Relaxed surfaces of Ni2Er3Bi3 (Imm2)

Miller indices refer to the conventional cell with roughly a = 4.5 Å, b = 13.4 Å, c = 6.3 Å. A slab's termination, or an adsorbate's site, needn't be the most stable one. Unless it was free, the lattice is the bulk crystal's, which may come from another functional.

A (010) slab with C added as an adsorbate (12 Bi, 1 C, 12 Er and 8 Ni atoms), relaxed in RPBE with the first 24 atoms held:
33
Lattice="6.4851 0 0 0 9.1727 0 0 0 28.9848" pbc="T T F"
Bi 5.055 0 6.259
Er 1.763 0 6.723
Er 4.827 2.198 8.612
Bi 1.591 2.402 8.637
Bi 1.591 6.771 8.637
Er 4.827 6.975 8.612
Ni 0.03 0 8.74
Ni 6.478 4.586 8.883
Ni 3.247 2.284 10.933
Bi 4.75 4.586 10.894
Ni 3.247 6.888 10.933
Er 1.577 0 10.999
Bi 4.831 0 10.98
Er 1.517 4.586 11.074
Bi 1.649 2.267 13.242
Er 4.912 2.3 13.242
Bi 1.649 6.906 13.242
Er 4.912 6.873 13.242
Er 1.517 4.586 15.411
Er 1.577 0 15.486
Bi 4.831 0 15.505
Ni 3.247 2.284 15.551
Bi 4.75 4.586 15.59
Ni 3.247 6.888 15.551
Ni 0.055 0 17.807
Bi 1.643 2.298 17.812
Bi 1.643 6.875 17.812
Er 4.788 2.266 17.99
Ni 0.374 4.586 17.967
C 5.077 4.586 18.015
Er 4.788 6.906 17.99
Er 1.802 0 19.841
Bi 5.106 0 20.306

A (010) slab (12 Bi, 12 Er and 8 Ni atoms), relaxed in RPBE with the first 24 atoms held:
32
Lattice="6.4851 0 0 0 9.1727 0 0 0 28.9848" pbc="T T F"
Bi 5.055 0 6.259
Er 1.763 0 6.723
Er 4.827 2.198 8.612
Bi 1.591 2.402 8.637
Bi 1.591 6.771 8.637
Er 4.827 6.975 8.612
Ni 0.03 0 8.74
Ni 6.478 4.586 8.883
Ni 3.247 2.284 10.933
Bi 4.75 4.586 10.894
Ni 3.247 6.888 10.933
Er 1.577 0 10.999
Bi 4.831 0 10.98
Er 1.517 4.586 11.074
Bi 1.649 2.267 13.242
Er 4.912 2.3 13.242
Bi 1.649 6.906 13.242
Er 4.912 6.873 13.242
Er 1.517 4.586 15.411
Er 1.577 0 15.486
Bi 4.831 0 15.505
Ni 3.247 2.284 15.551
Bi 4.75 4.586 15.59
Ni 3.247 6.888 15.551
Ni 6.473 4.586 17.605
Ni 0.036 0 17.744
Bi 1.593 2.403 17.847
Bi 1.593 6.77 17.847
Er 4.827 2.194 17.873
Er 4.827 6.979 17.873
Er 1.765 0 19.759
Bi 5.058 0 20.229

A (010) slab with CH3 added as an adsorbate (12 Bi, 1 C, 12 Er, 3 H and 8 Ni atoms), relaxed in RPBE with the first 24 atoms held:
36
Lattice="6.4851 0 0 0 9.1727 0 0 0 28.9848" pbc="T T F"
Bi 5.055 0 6.259
Er 1.763 0 6.723
Er 4.827 2.198 8.612
Bi 1.591 2.402 8.637
Bi 1.591 6.771 8.637
Er 4.827 6.975 8.612
Ni 0.03 0 8.74
Ni 6.478 4.586 8.883
Ni 3.247 2.284 10.933
Bi 4.75 4.586 10.894
Ni 3.247 6.888 10.933
Er 1.577 0 10.999
Bi 4.831 0 10.98
Er 1.517 4.586 11.074
Bi 1.649 2.267 13.242
Er 4.912 2.3 13.242
Bi 1.649 6.906 13.242
Er 4.912 6.873 13.242
Er 1.517 4.586 15.411
Er 1.577 0 15.486
Bi 4.831 0 15.505
Ni 3.247 2.284 15.551
Bi 4.75 4.586 15.59
Ni 3.247 6.888 15.551
Ni 0.008 -0.001 17.755
Bi 1.544 2.403 17.789
Ni 6.317 4.586 17.826
Bi 1.546 6.768 17.79
Er 4.786 2.309 17.964
Er 4.786 6.862 17.963
C 5.157 4.587 19.539
Er 1.727 -0.001 19.737
H 4.476 3.744 19.842
H 4.491 5.438 19.851
Bi 5.015 0 20.206
H 5.935 4.577 20.321
